Relaxed surfaces of CdSnI6 (R3)

Miller indices refer to the conventional cell with roughly a = 7.2 Å, c = 20.4 Å. A slab's termination, or an adsorbate's site, needn't be the most stable one. Unless it was free, the lattice is the bulk crystal's, which may come from another functional.

A (0001) slab (2 Cd, 12 I and 2 Sn atoms), relaxed in r2SCAN+rVV10 with the first 6 atoms held:
16
Lattice="7.2585 0 0 -3.6293 6.286 0 0 0 24.5526" pbc="T T F"
I -1.151 2.163 10.582
I 2.331 4.207 10.582
I -1.18 6.201 10.582
I 4.84 0.094 13.971
I 1.291 2.048 13.971
I 4.758 4.144 13.971
I 1.208 2.192 7.192
I -2.335 4.144 7.192
I 1.127 6.236 7.192
Cd 3.629 2.095 8.926
Sn 0 4.191 8.875
Cd 0 0 15.704
Sn 3.629 2.095 15.662
I 2.457 0.085 17.369
I 5.957 2.085 17.369
I 2.474 4.116 17.369

A (01-15) slab (4 Cd, 24 I and 4 Sn atoms), relaxed in r2SCAN+rVV10 with the first 11 atoms held:
32
Lattice="7.2585 0 0 3.6293 12.4796 0 0 0 27.4948" pbc="T T F"
I 8.549 8.33 11.745
I 2.478 1.308 12.252
I 4.84 6.69 12.806
Sn 3.629 9.288 13.137
I 9.707 11.901 13.474
I 8.387 4.813 14.021
Cd 7.259 7.556 14.317
I 5.961 10.227 14.557
I 4.92 3.053 15.16
I 2.478 8.511 15.668
I 1.21 1.413 16.222
I 4.733 3.223 7.252
I 2.341 7.861 7.463
I 6.23 7.598 7.742
Cd 4.117 5.869 8.156
I 1.327 1.212 8.313
I 8.501 12.056 9.284
Sn 3.635 2.126 9.748
I 2.449 4.72 10.213
I 4.743 10.093 10.61
Cd 7.281 0.343 10.87
I 5.978 3.032 11.171
Sn 7.217 4.107 16.618
I 6.056 6.758 16.933
I 8.323 11.954 17.329
Cd 3.519 2.573 17.587
I 2.251 5.039 18.259
I 4.515 10.09 18.645
I 5.901 3.114 19.15
Sn 6.732 11.339 19.419
I 2.397 1.244 20.488
I 8.121 9.858 21.155

A (01-15) slab (4 Cd, 24 I and 4 Sn atoms), relaxed in r2SCAN+rVV10 with the first 11 atoms held:
32
Lattice="7.2585 0 0 3.6293 12.4796 0 0 0 27.4948" pbc="T T F"
I 8.549 8.33 11.745
I 2.478 1.308 12.252
I 4.84 6.69 12.806
Sn 3.629 9.288 13.137
I 9.707 11.901 13.474
I 8.387 4.813 14.021
Cd 7.259 7.556 14.317
I 5.961 10.227 14.557
I 4.92 3.053 15.16
I 2.478 8.511 15.668
I 1.21 1.413 16.222
I 2.441 7.626 6.872
I 4.675 3.199 7.239
Cd 4.098 5.942 8.177
I 1.312 1.207 8.312
I 6.558 6.844 8.933
I 8.477 12.061 9.31
Sn 3.636 2.157 9.716
I 2.396 4.7 10.21
I 4.734 10.104 10.61
Cd 7.279 0.367 10.838
I 5.977 3.027 11.177
Sn 7.225 4.091 16.566
I 6.062 6.704 16.946
I 8.34 11.956 17.283
Cd 3.538 2.53 17.592
I 2.24 5.003 18.21
I 4.545 10.069 18.608
I 5.944 3.121 19.11
Sn 6.765 11.318 19.379
I 2.436 1.227 20.46
I 8.162 9.845 21.117

A (11-26) slab (5 Cd, 30 I and 5 Sn atoms), relaxed in r2SCAN+rVV10 with the first 8 atoms held:
40
Lattice="10.7809 0 0 -4.887 11.5834 0 0 0 25.2125" pbc="T T F"
I 8.504 3.638 12.145
I 6.874 7.347 12.201
I 5.136 11.315 12.256
Cd 0.409 2.447 12.645
Sn -1.251 6.295 12.609
I 3.143 1.308 12.967
I 1.396 5.229 13.048
I -0.193 8.942 13.067
I 3.249 5.835 6.777
I 4.082 1.913 7.287
I 1.025 9.075 7.267
I 8.145 3.533 7.423
I 4.544 10.904 7.478
Cd 5.679 4.47 7.96
Sn 3.759 8.351 7.984
I 6.463 7.431 8.196
I -2.365 10.499 9.593
I 0.924 2.606 9.706
I -0.733 6.536 9.798
Sn 3.567 1.543 10.082
Cd 0.268 9.299 10.153
I 6.235 0.446 10.439
I 4.645 4.195 10.637
I 3.148 8.098 10.654
I 6.826 0.511 14.522
I 5.211 4.487 14.584
I 3.64 8.377 14.716
Cd 6.379 7.333 15.135
Sn 4.611 11.09 15.106
I -1.735 6.104 15.439
I -0.351 2.192 15.52
I -3.531 10.086 15.696
I 3.356 1.633 16.91
Cd 5.952 0.088 17.226
Sn 4.583 4.193 17.241
I -0.16 9.299 17.673
I 2.198 5.363 17.815
I 3.933 10.926 17.905
I 5.966 6.645 18.003
I 6.704 2.771 18.462

A (10-14) slab (3 Cd, 18 I and 3 Sn atoms), relaxed in r2SCAN+rVV10 with the first 10 atoms held:
24
Lattice="7.2585 0 0 0 10.7809 0 0 0 26.1938" pbc="T T F"
I 5.961 2.68 11.144
I 1.21 8.01 11.096
I 2.478 4.269 12.429
Sn 3.629 1.622 12.478
I 4.758 9.747 12.502
I 1.291 0.596 13.821
Cd 0 3.282 13.757
I 6.078 6.017 13.843
I 4.84 2.116 15.05
I 2.331 7.567 15.097
I 2.275 8.626 7.163
I 0.609 5.031 7.731
I 6.011 9.967 8.078
Sn 0.072 7.533 8.659
I 2.495 1.119 9.811
I 4.864 6.539 9.778
Cd 3.676 9.247 9.824
I 6.234 9.237 16.362
I 1.019 3.874 16.501
Sn 7.255 6.578 16.504
Cd 3.552 8.426 17.597
I 4.862 5.791 17.885
I 2.98 0.177 18.309
I 1.244 7.019 19.03

A (10-17) slab (4 Cd, 24 I and 4 Sn atoms), relaxed in r2SCAN+rVV10 with the first 14 atoms held:
32
Lattice="7.2585 0 0 -3.6293 16.159 0 0 0 27.0558" pbc="T T F"
I 2.478 4.452 11.522
I -2.419 13.458 11.952
Sn 3.629 1.897 12.217
I -1.18 6.492 12.466
I 1.128 15.488 12.89
Cd 0 3.82 13.051
I 2.331 8.302 13.302
I 1.291 1.231 13.77
I -1.151 10.158 14.16
I 4.84 3.005 14.59
Sn 0 7.603 14.855
I 2.449 12.198 15.103
I 1.128 5.034 15.528
Cd 3.629 9.526 15.689
I 2.298 11.071 7.385
I -1.366 12.967 8.039
I 2.441 14.804 8.98
Sn 3.589 12.145 9.578
I 2.48 0.769 9.85
I 4.724 9.712 10.357
Cd -0.044 14.15 10.352
I 5.969 2.62 10.692
I 1.284 11.677 11.33
I -1.286 14.035 15.595
I 4.961 6.977 16.468
I 2.446 15.911 16.922
I 1.28 8.727 17.261
Sn 3.818 13.277 17.372
Cd 0.207 14.544 17.906
I -2.196 10.834 18.122
I 1.684 12.571 19.262
I -2.02 14.763 19.598

A (2-1-16) slab (5 Cd, 30 I and 5 Sn atoms), relaxed in r2SCAN+rVV10 with the first 18 atoms held:
40
Lattice="10.7809 0 0 -4.887 11.5834 0 0 0 28.4005" pbc="T T F"
Cd -1.605 3.871 11.681
Sn 7.516 7.719 11.718
I 2.68 1.222 12.145
I -0.618 8.818 12.065
I 1.13 4.951 12.165
I 8.01 5.704 13.722
I 9.747 1.89 13.833
I 6.49 9.459 13.778
Sn 1.622 2.958 14.195
Cd -1.605 10.694 14.159
I 4.269 4.057 14.542
I 6.017 0.191 14.642
I 2.68 8.045 14.623
I 2.116 0.943 16.199
I 0.596 4.698 16.256
I -1.033 8.712 16.31
Cd 3.282 5.933 16.636
Sn 1.622 9.781 16.673
I 7.029 2.842 7.039
I 3.476 10.442 7.371
I -0.177 11.575 8.894
Sn 7.241 1.085 9.139
I -0.763 1.932 9.593
I -2.201 6.011 9.666
Cd 4.448 9.253 9.691
I -3.576 9.797 9.679
I 4.795 6.786 11.085
I 6.407 2.835 11.276
I 2.883 10.723 11.429
I 7.509 3.599 16.842
I 5.965 7.218 17.125
I 4.201 11.044 17.284
Cd 7.554 1.466 18.606
I 2.124 7.806 18.688
I 0.365 11.439 18.727
I 4.042 4.041 18.811
Sn 6.655 5.331 19.2
I -1.497 6.188 19.374
I 7.409 2.939 20.949
I 5.687 6.748 21.341
